Relaxed structures: amorphous Ge12Se44Te44

A learned potential made each cell by melting and quenching, and DFT then relaxed it at 0 K.

A cell of the glass, with its volume free (Ge12Se44Te44), relaxed in r2SCAN+rVV10:
100
Lattice="15.0006 0 0 0 15.0006 0 0 0 15.0006" pbc="T T T"
Te 11.579 11.35 0.637
Se 4.49 7.533 1.134
Se 14.336 3.043 1.224
Te 3.389 11.223 1.176
Te 0.962 9.395 1.312
Se 5.783 13.334 1.369
Te 13.517 7.494 1.453
Se 10.693 4.801 1.702
Se 7.415 10.244 1.668
Se 4.453 3.905 1.78
Te 11.157 8.89 1.804
Se 12.992 14.455 1.817
Te 9.724 0.934 1.887
Ge 8.365 4.437 1.856
Te 4.216 0.14 1.957
Te 14.784 11.841 2.081
Ge 5.192 9.554 2.189
Se 7.737 2.292 2.75
Te 0.621 4.644 2.806
Ge 5.177 5.966 2.781
Ge 13.675 1.451 2.909
Te 8.952 13.174 3.214
Se 2.729 3.259 3.266
Se 7.493 6.142 3.272
Te 2.246 12.282 3.604
Te 0.128 8.132 4.095
Se 11.903 2.188 4.307
Se 4.8 0.313 4.397
Se 5.277 9.673 4.504
Se 0.306 1.08 4.593
Te 5.28 12.569 4.597
Se 11.111 13.676 4.576
Se 3.934 6.353 4.772
Se 8.637 10.994 4.833
Te 10.983 5.047 5.186
Se 12.508 10.493 5.322
Se 10.205 7.444 5.585
Te 2.138 9.565 5.847
Ge 10.588 11.759 5.871
Se 5.834 2.798 6.007
Se 9.148 0.824 6.082
Ge 13.51 1.792 6.07
Se 14.065 6.965 6.155
Ge 12.223 8.405 6.439
Te 5.87 6.287 6.482
Te 1.755 13.604 6.57
Se 2.841 0.96 6.948
Se 0.252 10.808 7.036
Te 4.189 12.418 7.163
Se 12.843 14.815 7.273
Ge 7.711 2.199 7.416
Se 14.049 3.587 7.392
Te 11.237 3.951 7.736
Se 2.399 7.807 7.76
Te 8.008 9.09 7.775
Ge 10.499 14.868 7.795
Te 4.769 4.154 7.891
Te 4.944 8.394 8.143
Se 10.312 12.468 8.17
Se 8.534 4.164 8.391
Se 6.524 0.557 8.713
Se 12.025 8.89 8.776
Te 2.21 1.329 9.375
Te 1.323 10.899 9.498
Te 7.52 11.366 9.615
Te 9.255 7.489 9.678
Te 12.955 6.65 9.817
Te 14.83 13.175 9.891
Se 10.267 0.818 9.956
Te 2.525 5.686 10.268
Se 7.131 6.313 10.538
Ge 7.965 0.424 10.572
Te 5.23 10.311 10.778
Te 4.025 14.643 10.83
Se 1.719 7.779 11.447
Se 11.358 10.996 11.43
Se 7.479 13.429 11.672
Ge 13.403 12.236 11.818
Se 4.357 4.971 11.898
Se 7.662 2.318 12.031
Te 14.235 7.442 12.074
Te 0.057 2.155 12.19
Te 6.108 7.999 12.236
Se 3.908 2.725 12.507
Te 13.034 4.329 12.549
Te 2.096 11.2 12.538
Se 10.982 6.316 12.848
Te 2.59 13.934 13.022
Te 12.086 14.141 13.019
Te 8.697 8.894 13.066
Se 11.107 2.729 13.397
Se 14.721 11.038 13.416
Se 11.469 9.831 13.491
Te 6.484 1.209 13.976
Te 1.966 2.7 14.157
Te 7.428 11.016 14.245
Ge 10.174 4.709 14.318
Te 14.059 0.323 14.477
Se 7.795 4.757 14.565
Te 8.491 14.51 14.737

A cell of the glass, with its volume free (Ge12Se44Te44), relaxed in r2SCAN+rVV10:
100
Lattice="14.907 0 0 0 14.907 0 0 0 14.907" pbc="T T T"
Te 4.307 7.926 0.101
Ge 9.941 1.702 0.222
Se 12.088 0.633 0.388
Te 11.396 12.556 0.366
Te 3.563 14.847 0.643
Se 8.576 8.716 0.68
Te 1.533 1.798 0.924
Se 14.855 10.596 1.034
Te 7.271 13.163 0.966
Se 12.36 6.78 1.228
Se 2.192 11.389 1.176
Ge 10.836 8.605 1.458
Te 5.762 11.025 1.801
Se 9.527 12.441 2.006
Se 12.873 2.141 2.07
Te 3.732 4.506 2.245
Se 9.039 1.535 2.437
Se 5.518 2.669 2.7
Se 5.61 6.186 2.755
Se 1.348 7.744 3.01
Te 14.613 14.107 3.044
Te 14.406 9.626 3.291
Ge 12.473 5.843 3.432
Te 4.256 0.596 3.455
Ge 10.933 2.529 3.494
Se 14.348 4.367 3.474
Te 2.072 12.723 3.459
Se 10.68 9.154 3.745
Se 10.378 4.805 3.891
Te 12.476 12.474 3.999
Te 8.156 8.353 4.078
Te 5.156 11.358 4.471
Ge 0.425 6.273 4.619
Te 5.178 7.369 4.993
Se 13.214 7.272 5.22
Se 11.461 1.304 5.48
Te 8.107 14.052 5.488
Te 7.59 10.591 5.657
Te 7.604 1.847 5.831
Te 14.869 0.624 5.943
Se 3.484 3.431 6.149
Se 2.159 14.331 6.112
Te 4.897 1.176 6.343
Se 1.938 5.892 6.33
Se 6.217 5.648 6.678
Te 12.439 12.664 6.73
Se 9.864 7.216 6.988
Se 12.52 4.525 7.247
Se 13.163 10.275 7.344
Ge 11.246 2.519 7.562
Te 1.637 11.885 7.553
Se 7.318 12.97 7.649
Te 4.521 12.622 7.763
Te 4.22 8.55 8.04
Te 7.613 7.083 8.207
Se 1.714 9.188 8.185
Te 8.875 3.238 8.359
Ge 3.497 3.359 8.561
Te 0.317 4.928 8.618
Ge 11.185 6.052 8.618
Te 0.051 1.245 8.788
Se 9.403 10.259 8.826
Se 12.111 0.791 8.892
Se 5.818 3.133 9.147
Ge 11.736 9.937 9.213
Se 2.695 1.266 9.256
Te 5.028 10.703 9.649
Se 2.645 5.229 9.706
Te 0.681 13.478 9.913
Te 8.804 14.29 9.93
Te 12.681 7.663 10.066
Se 10.085 4.689 10.184
Ge 9.65 11.891 10.568
Se 12.017 11.693 10.834
Te 1.812 8.371 10.914
Te 13.926 3.877 11.038
Se 5.488 6.496 10.968
Te 5.565 3.955 11.526
Te 10.608 0.712 11.566
Se 14.806 9.847 11.634
Se 9.249 7.61 11.941
Te 4.474 0.631 11.991
Te 2.118 11.627 12.119
Te 4.875 12.834 12.252
Te 14.414 14.865 12.319
Se 8.496 11.422 12.64
Ge 6.99 7.202 12.676
Se 13.879 5.68 12.834
Te 0.911 2.408 13.131
Se 8.327 4.009 13.189
Se 5.847 9.203 13.408
Ge 9.476 9.426 13.492
Se 8.836 0.361 13.583
Te 1.76 7.955 13.821
Se 0.848 13.177 13.754
Te 1.031 5.197 14.328
Se 6.856 5.45 14.344
Te 5.538 1.479 14.435
Se 10.38 3.922 14.408
Se 11.737 9.862 14.376

A cell of the glass, with its volume free (Ge12Se44Te44), relaxed in r2SCAN+rVV10:
100
Lattice="14.9826 0 0 0 14.9826 0 0 0 14.9826" pbc="T T T"
Ge 10.835 6.525 0.312
Te 13.781 3.96 0.501
Se 13.193 6.475 0.543
Se 10.35 12.071 0.658
Te 6.798 11.844 0.917
Se 10.719 0.93 1.021
Se 2.69 4.662 1.087
Te 14.651 0.613 1.324
Se 6.214 2.673 1.326
Te 3.438 8.757 1.421
Te 7.958 8.923 1.578
Te 12.724 9.74 1.796
Te 7.92 4.596 2.052
Ge 10.551 13.869 2.226
Se 9.722 6.986 2.423
Te 1.836 1.813 2.599
Se 1.336 11.462 2.585
Te 5.908 6.328 3.044
Se 0.867 7.379 3.072
Te 5.099 11.783 3.105
Ge 14.918 9.581 3.171
Se 3.409 14.877 3.237
Se 13.046 4.437 3.445
Se 12.482 13.383 3.496
Se 8.512 13.638 3.495
Te 11.529 11.053 4.083
Te 4.405 4.367 4.259
Te 13.783 6.633 4.547
Te 13.895 2.291 4.61
Se 7.008 10.817 4.593
Se 3.829 8.481 4.899
Ge 1.141 11.931 4.906
Se 0.253 14.097 5.447
Ge 2.605 14.49 5.458
Se 14.755 10.128 5.564
Se 6.836 1.023 5.796
Te 11.382 2.074 6.034
Ge 5.781 9.348 5.974
Se 3.267 12.245 5.991
Te 8.937 14.167 5.962
Te 7.873 3.339 6.111
Se 1.551 4.413 6.21
Se 10.91 12.24 6.601
Se 7.39 7.699 6.729
Te 5.432 4.626 6.773
Te 2.135 8.05 6.787
Te 9.423 10.082 6.83
Se 3.168 1.154 7.041
Se 11.32 4.281 7.248
Te 14.406 4.352 7.619
Se 2.857 5.74 7.705
Te 13.964 7.078 7.985
Te 5.141 14.778 8.029
Se 5.285 10.32 8.08
Te 12.015 0.108 8.158
Te 9.056 4.228 8.793
Ge 6.421 8.336 8.847
Te 10.262 8.72 9.057
Se 7.533 13.126 9.255
Se 5.705 2.432 9.523
Te 14.117 12.557 9.548
Se 4.91 6.872 9.804
Se 8.828 0.03 9.851
Se 13.018 1.633 9.9
Se 2.131 2.678 9.974
Te 3.28 13.505 9.979
Te 0.48 0.716 10.168
Se 8.116 8.929 10.443
Te 11.605 12.482 10.494
Te 6.679 4.682 10.737
Se 10.582 5.531 10.7
Te 13.759 6.511 10.749
Se 0.249 10.493 10.927
Ge 7.119 1.251 11.017
Te 1.54 6.918 11.025
Te 4.552 11.325 11.1
Ge 6.776 12.68 11.508
Te 2.477 3.899 12.159
Se 7.95 2.942 12.372
Te 11.235 3.801 12.419
Se 11.775 14.071 12.524
Se 6.111 14.7 12.568
Te 14.128 3.98 12.69
Te 13.578 10.011 12.684
Se 8.539 11.615 12.701
Se 3.888 2.075 13.473
Se 1.535 7.602 13.512
Se 1.261 13.127 13.489
Te 0.221 0.521 13.6
Se 10.452 8.268 13.703
Ge 9.808 13.379 13.718
Se 5.214 5.8 13.791
Te 3.384 10.198 13.926
Te 7.932 8.034 13.988
Se 9.742 4.531 14.594
Te 8.545 0.467 14.65
Te 14.526 11.681 14.805
Ge 4.638 3.752 14.945
Ge 3.281 6.646 14.897
Te 4.254 12.618 14.943

A cell of the glass, with its volume free (Ge12Se44Te44), relaxed in r2SCAN+rVV10:
100
Lattice="14.9997 0 0 0 14.9997 0 0 0 14.9997" pbc="T T T"
Se 1.662 10.879 0.01
Se 14.689 13.942 0.018
Se 8.035 9.773 0.12
Te 13.033 4.913 0.292
Ge 10.153 8.804 0.657
Se 3.285 12.553 0.685
Te 13.948 1.195 1.135
Te 4.956 2.225 1.132
Te 8.758 13.424 1.051
Te 9.113 3.411 1.179
Te 1.512 7.643 1.164
Te 11.269 0.356 1.348
Se 7.815 5.635 1.368
Te 1.349 4.815 1.507
Se 11.76 10.096 1.712
Te 4.518 8.373 1.784
Se 5.079 14.787 1.919
Te 6.876 10.039 2.371
Te 9.701 6.935 2.493
Se 12.598 3.706 2.664
Te 1.639 1.59 2.947
Ge 7.259 14.598 2.85
Te 14.82 12.67 3.063
Se 13.171 7.383 3.233
Te 2.701 12.477 3.16
Te 11.344 13.56 3.485
Te 0.435 8.541 3.64
Se 7.803 1.678 3.942
Te 14.143 5.129 4.061
Te 9.908 9.773 4.084
Se 3.782 2.492 4.217
Te 3.566 9.591 4.151
Se 7.448 13.198 4.806
Se 7.042 7.38 4.851
Se 0.257 0.945 5.047
Te 3.371 6.875 5.268
Ge 8.583 0.142 5.583
Se 10.976 14.923 5.64
Se 3.946 0.78 5.821
Te 14.755 12.594 5.815
Se 11.191 10.954 6.164
Te 5.919 5.547 6.302
Te 8.698 8.621 6.343
Te 13.574 10.151 6.44
Se 1.982 3.984 6.49
Se 8.32 4.195 6.493
Ge 1.877 1.621 6.708
Te 2.692 10.935 6.933
Se 13.287 2.798 7.109
Se 14.323 6.497 7.202
Se 11.204 5.846 7.573
Te 1.909 7.353 7.625
Se 7.893 0.506 7.847
Ge 0.041 4.263 7.806
Se 4.931 10.027 7.811
Ge 7.457 2.865 8.187
Te 2.253 13.601 8.279
Se 5.1 3.226 8.376
Te 4.855 14.272 8.799
Se 1.274 1.104 8.885
Te 11.735 3.647 8.921
Te 10.855 0.444 9.182
Te 4.536 7.852 9.2
Te 7.79 7.269 9.31
Se 10.955 12.896 9.524
Te 10.61 7.169 9.627
Te 7.055 11.168 9.983
Se 0.403 4.311 10.152
Te 14.398 6.728 10.154
Se 13.109 1.096 10.279
Se 8.468 3.178 10.321
Te 4.716 4.688 10.605
Se 12.954 9.588 10.711
Ge 7.272 5.154 10.824
Se 1.857 10.35 11.057
Te 5.122 12.836 11.152
Se 14.631 13.14 11.336
Ge 9.999 12.866 11.679
Se 8.808 10.806 11.81
Ge 14.668 10.834 11.849
Te 6.127 8.675 11.876
Se 8.67 14.806 12.159
Te 3.502 1.115 12.291
Se 12.607 1.14 12.581
Se 13.949 6.372 12.795
Ge 12.799 8.457 12.859
Se 7.751 5.621 13.05
Ge 13.241 13.895 13.107
Se 2.505 7.4 13.156
Ge 2.752 9.744 13.181
Te 5.109 6.4 13.334
Se 10.547 7.982 13.44
Se 5.01 10.429 13.45
Te 5.689 2.323 13.526
Se 11.43 12.403 13.53
Te 1.856 4.351 13.706
Se 1.603 1.788 13.841
Te 7.116 13.634 13.799
Te 10.738 3.872 14.069
Se 14.093 10.094 14.064

A cell of the glass, with its volume free (Ge12Se44Te44), relaxed in r2SCAN+rVV10:
100
Lattice="14.8925 0 0 0 14.8925 0 0 0 14.8925" pbc="T T T"
Se 12.561 10.149 0.212
Se 4.366 4.272 0.345
Te 11.479 7.085 0.863
Te 7.16 13.353 0.943
Te 3.835 14.541 1.039
Te 2.474 8.348 1.083
Se 0.864 12.113 1.16
Te 6.278 2.843 1.32
Te 10.32 4.537 1.26
Te 14.098 6.531 1.426
Te 12.784 2.999 1.452
Te 9.223 11.586 1.829
Te 0.16 1.187 2.284
Se 9.876 1.066 2.448
Se 6.166 7.201 2.374
Te 0.601 10.001 2.414
Se 2.223 5.157 2.844
Ge 4.341 8.583 2.944
Se 12.717 13.391 3.022
Se 5.322 10.743 3.344
Te 2.358 2.593 3.49
Se 11.97 9.548 3.628
Te 2.717 14.299 3.555
Te 7.572 0.88 3.678
Ge 10.721 14.292 3.936
Se 13.236 3.502 3.98
Se 9.065 12.539 4.182
Te 9.671 4.7 4.278
Se 12.214 5.531 4.484
Te 6.812 3.368 4.588
Te 8.3 9.094 4.724
Te 13.084 11.596 4.764
Ge 1.795 6.183 4.898
Se 0.143 7.944 5.122
Se 3.754 7.734 5.263
Te 5.029 14.172 5.387
Se 2.153 11.398 5.498
Ge 4.555 11.596 5.454
Te 10.832 8.548 5.712
Se 10.754 0.428 6.107
Se 7.151 7.186 6.076
Ge 1.943 9.132 6.168
Te 3.097 2.958 6.522
Se 14.77 13.978 6.604
Se 1.426 4.872 6.821
Se 7.404 13.937 6.859
Te 10.012 4.632 7.174
Ge 12.791 0.246 7.308
Se 5.492 10.449 7.288
Se 13.299 2.558 7.448
Te 8.146 2.722 7.809
Se 13.753 10.544 7.853
Te 8.736 7.036 8.051
Ge 6.913 12.146 8.229
Se 2.258 8.484 8.428
Ge 0.042 12.535 8.524
Se 9.004 11.033 8.593
Te 5.98 5.019 8.945
Se 4.113 3.232 8.974
Se 2.336 12.192 9.011
Te 0.303 2.646 9.142
Se 13.816 6.942 9.137
Ge 0.066 9.013 9.198
Se 11.963 14.025 9.241
Te 5.413 0.49 9.335
Te 11.547 7.772 9.888
Se 4.55 6.847 10.17
Se 5.912 12.932 10.234
Te 9.668 2.057 10.27
Se 14.015 13.728 10.36
Te 3.109 0.207 10.885
Se 10.45 4.357 10.873
Ge 9.268 11.474 10.911
Se 14.112 3.729 11.151
Ge 1.99 11.377 11.258
Se 0.083 9.904 11.402
Se 11.56 11.149 11.45
Se 8.684 13.685 11.643
Se 8.113 9.575 11.778
Te 6.695 3.513 11.913
Te 4.089 9.904 11.904
Te 3.911 5.487 12.279
Te 8.487 5.46 12.374
Se 11.652 7.346 12.445
Te 13.75 1.619 12.698
Te 1.498 6.962 12.716
Se 1.583 13.178 12.72
Se 3.869 1.567 12.872
Te 10.873 1.763 13.137
Ge 11.261 9.594 13.235
Se 6.314 12.49 13.636
Te 10.467 13.966 13.562
Te 7.285 1.546 13.882
Te 14.13 12.182 13.947
Se 8.966 9.682 13.958
Te 14.875 5.063 14.106
Te 4.486 10.788 14.449
Te 1.817 1.242 14.725
Se 13.31 14.443 14.744
Te 5.3 6.657 14.825

A cell of the glass, with its volume free (Ge12Se44Te44), relaxed in r2SCAN+rVV10:
100
Lattice="14.9251 0 0 0 14.9251 0 0 0 14.9251" pbc="T T T"
Se 8.023 5.83 0.121
Se 11.525 12.818 0.223
Ge 8.314 3.508 0.511
Te 6.313 9.349 0.612
Ge 12.941 10.943 0.599
Se 13.264 0.594 0.829
Se 4.421 5.657 0.766
Se 11.935 5.485 1.093
Ge 2.291 6.705 1.083
Te 6.383 12.59 1.35
Se 13.802 2.774 1.536
Te 11.045 7.847 1.455
Se 3.038 8.969 1.527
Se 0.149 14.101 1.505
Te 3.723 14.921 2.048
Te 2.697 2.573 2.065
Se 9.443 0.062 2.519
Ge 10.815 13.077 2.521
Te 6.592 0.156 2.592
Te 14.283 8.129 2.823
Se 8.72 3.356 2.855
Se 13.139 10.663 2.923
Se 1.116 5.974 2.978
Se 9.977 10.918 3.19
Te 2.175 11.833 3.268
Te 7.184 5.278 3.548
Te 7.4 11.11 3.48
Te 1.898 9.114 3.877
Te 14.358 2.389 4.046
Te 8.908 7.315 4.156
Te 12.786 13.597 4.184
Te 4.962 8.743 4.588
Se 2.611 0.978 4.691
Te 11.947 1.267 4.861
Se 5.752 2.456 5.226
Te 12.337 5.387 5.487
Te 1.217 13.291 5.56
Te 8.942 14.594 5.582
Se 5.354 13.467 5.675
Ge 4.436 0.693 6.12
Se 13.991 7.142 6.23
Te 8.11 2.214 6.255
Se 10.044 6.323 6.252
Te 14.428 11.22 6.393
Se 2.026 3.939 6.483
Te 10.599 9.628 6.927
Se 0.035 0.773 6.973
Te 5.716 5.945 7.262
Te 5.105 8.728 7.297
Se 1.23 9.649 7.414
Se 11.133 12.058 7.476
Te 7.423 10.83 7.756
Ge 1.699 2.034 7.942
Te 10.791 1.619 8.005
Te 2.543 5.863 8.041
Te 5.077 12.287 7.953
Te 8.959 13.291 8.246
Se 3.791 0.921 8.4
Te 14.663 6.061 8.621
Se 12.492 3.324 8.788
Te 11.6 8.518 9.323
Te 13.065 14.333 9.535
Ge 1.345 10.487 9.641
Te 6.993 1.233 9.727
Se 2.195 12.719 9.774
Te 9.984 6.41 9.852
Te 6.041 5.558 9.997
Ge 13.744 1.876 10.218
Se 9.268 2.138 10.241
Se 1.092 2.596 10.188
Se 14.806 7.637 10.537
Te 7.547 7.795 10.474
Se 2.53 8.723 10.715
Se 14.161 10.874 10.677
Ge 0.062 13.113 10.777
Te 6.689 13.807 11.293
Te 4.945 9.822 11.36
Se 10.767 11.686 11.474
Te 10.475 14.297 11.773
Te 8.536 10.665 11.992
Se 12.815 4.62 12.296
Se 2.608 5.719 12.283
Se 13.301 2.321 12.548
Se 0.117 14.466 12.716
Se 5.706 3.387 12.863
Se 9.286 6.05 13.012
Se 8.316 14.334 13.162
Te 4.854 8.04 13.556
Ge 3.744 4.305 13.834
Ge 11.047 4.731 13.891
Te 0.77 6.451 13.907
Se 10.142 2.557 14.245
Se 3.119 12.313 14.216
Te 4.317 14.538 14.157
Se 12.125 9.011 14.335
Se 0.01 10.821 14.282
Ge 0.858 13.014 14.422
Se 2.114 2.743 14.527
Te 8.92 9.612 14.602
Se 6.326 2.245 14.896
